Relaxed point defects in AsS (C2/c)

Each is one defect in a periodic cell, named by the atoms that it adds and removes. Nearby atoms may have rearranged, and its site needn't be the most stable one. Unless it was free, the lattice is the bulk crystal's, which may come from another functional.

P in place of one S atom (As24PS23, charge -1), loosely relaxed in r2SCAN+rVV10:
48
Lattice="-9.9557 0 0.0188 -3.0358 -4.6435 -8.6689 -1.9421 -9.287 8.6783" pbc="T T T"
As -10.005 -5.442 -7.574
S -6.353 -6.028 -7.314
S -3.299 -4.133 -6.737
S -8.786 -4.068 -6.279
S -10.742 -6.692 -5.858
As -7.288 -5.451 -5.344
As -8.842 -7.536 -5.017
As -3.82 -3.068 -4.848
As -4.258 -6.332 -3.628
As -10.669 -3.739 -3.352
As -5.735 -8.473 -3.255
S -12.262 -7.132 -2.83
S -7.243 -2.505 -2.722
S -4.164 -9.83 -2.408
S -9.212 -5.125 -2.348
S -9.656 -9.771 -2.074
S -4.789 -5.262 -1.748
S -1.722 -3.142 -1.439
S -6.627 -7.963 -1.248
As -12.911 -8.426 -1.117
As -8.052 -3.704 -1.036
As -10.024 -11.395 -0.521
As -10.005 -2.122 -0.34
As -4.917 -6.934 -0.227
As -5.025 -2.368 0.297
As -5.085 -11.735 0.444
As -9.952 -7.232 0.411
As -1.907 -5.607 1.13
As -7.019 -10.237 1.345
S -8.24 -6.221 1.443
S -13.319 -10.732 1.476
S -5.248 -4.02 1.812
S -10.231 -8.805 1.983
S -10.655 -4.174 2.394
P -5.809 -8.792 2.674
S -2.673 -6.77 2.863
S -7.706 -11.573 3.027
As -9.191 -5.565 3.383
As -4.263 -10.243 3.509
As -10.753 -7.621 3.791
As -7.373 -8.387 4.841
As -5.956 -6.263 4.797
As -11.052 -10.949 5.008
S -4.105 -7.11 5.777
S -6.111 -9.73 6.158
S -11.654 -9.796 6.81
S -8.591 -7.801 7.1
As -4.977 -8.286 7.453

P in place of one S atom (As24PS23, charge +1), loosely relaxed in r2SCAN+rVV10:
48
Lattice="-9.9557 0 0.0188 -3.0358 -4.6435 -8.6689 -1.9421 -9.287 8.6783" pbc="T T T"
As -10.001 -5.533 -7.508
S -3.456 -4.063 -6.816
S -8.772 -4.141 -6.221
S -10.753 -6.742 -5.795
As -7.289 -5.553 -5.307
As -8.866 -7.614 -4.937
As -3.68 -2.993 -4.932
As -4.212 -6.397 -3.688
As -10.727 -3.702 -3.381
As -5.69 -8.535 -3.306
S -12.212 -7.168 -2.874
S -7.245 -2.566 -2.947
S -4.128 -9.854 -2.389
S -9.272 -5.132 -2.441
S -9.627 -9.788 -1.801
S -4.752 -5.26 -1.837
S -1.697 -3.082 -1.442
S -11.621 -12.375 -1.258
S -6.576 -7.957 -1.278
As -8.007 -3.753 -1.208
As -12.862 -8.402 -1.14
As -9.899 -2.124 -0.412
As -9.842 -11.436 -0.28
As -4.853 -6.886 -0.3
As -4.915 -11.778 0.299
As -9.991 -7.119 0.38
As -5.06 -2.491 0.356
As -6.844 -10.132 0.75
As -1.987 -5.57 1.143
S -13.248 -10.718 1.427
S -8.294 -6.105 1.424
S -3.339 -1.494 1.382
S -10.207 -8.761 1.909
S -5.297 -4.109 1.896
S -10.762 -4.168 2.47
P -6.159 -9.094 2.71
S -2.753 -6.825 2.829
S -7.405 -10.873 2.919
As -4.143 -10.226 3.419
As -9.251 -5.548 3.393
As -10.8 -7.637 3.738
As -11.073 -10.968 4.901
As -6.128 -6.267 5.005
As -7.742 -8.283 5.401
S -4.219 -7.178 5.792
S -6.246 -9.744 6.228
S -11.564 -9.799 6.73
As -4.953 -8.411 7.499

P in place of one S atom (As24PS23, atomic moments summing to 0.5 μB), loosely relaxed in r2SCAN+rVV10:
48
Lattice="-9.9557 0 0.0188 -3.0358 -4.6435 -8.6689 -1.9421 -9.287 8.6783" pbc="T T T"
As -9.97 -5.53 -7.551
S -6.328 -6.061 -7.294
S -3.299 -4.143 -6.726
S -8.787 -4.099 -6.276
S -10.709 -6.748 -5.829
As -7.275 -5.469 -5.334
As -8.799 -7.573 -4.971
As -3.821 -3.002 -4.893
As -4.223 -6.311 -3.678
As -5.707 -8.447 -3.329
As -10.672 -3.77 -3.341
S -12.244 -7.134 -2.857
S -7.237 -2.507 -2.783
S -4.157 -9.817 -2.459
S -9.19 -5.139 -2.357
S -9.669 -9.752 -1.932
S -4.766 -5.24 -1.799
S -1.699 -3.156 -1.422
S -6.619 -7.932 -1.324
As -12.913 -8.418 -1.151
As -8.019 -3.707 -1.073
As -9.922 -11.367 -0.387
As -4.914 -6.915 -0.296
As -9.969 -2.128 -0.346
As -4.986 -2.443 0.328
As -5.043 -11.827 0.379
As -9.981 -7.183 0.4
As -6.956 -10.276 1.129
As -1.948 -5.59 1.145
S -13.32 -10.738 1.411
S -8.264 -6.189 1.433
S -5.201 -4.069 1.867
S -10.245 -8.792 1.951
S -10.698 -4.181 2.434
P -5.807 -8.811 2.522
S -7.663 -11.405 2.932
S -2.728 -6.786 2.862
As -4.237 -10.239 3.431
As -9.223 -5.579 3.385
As -10.798 -7.637 3.766
As -6.059 -6.252 4.913
As -11.065 -10.976 4.981
As -7.627 -8.309 5.256
S -4.18 -7.096 5.814
S -6.144 -9.697 6.207
S -11.655 -9.812 6.783
S -8.587 -7.729 7.224
As -4.955 -8.302 7.518
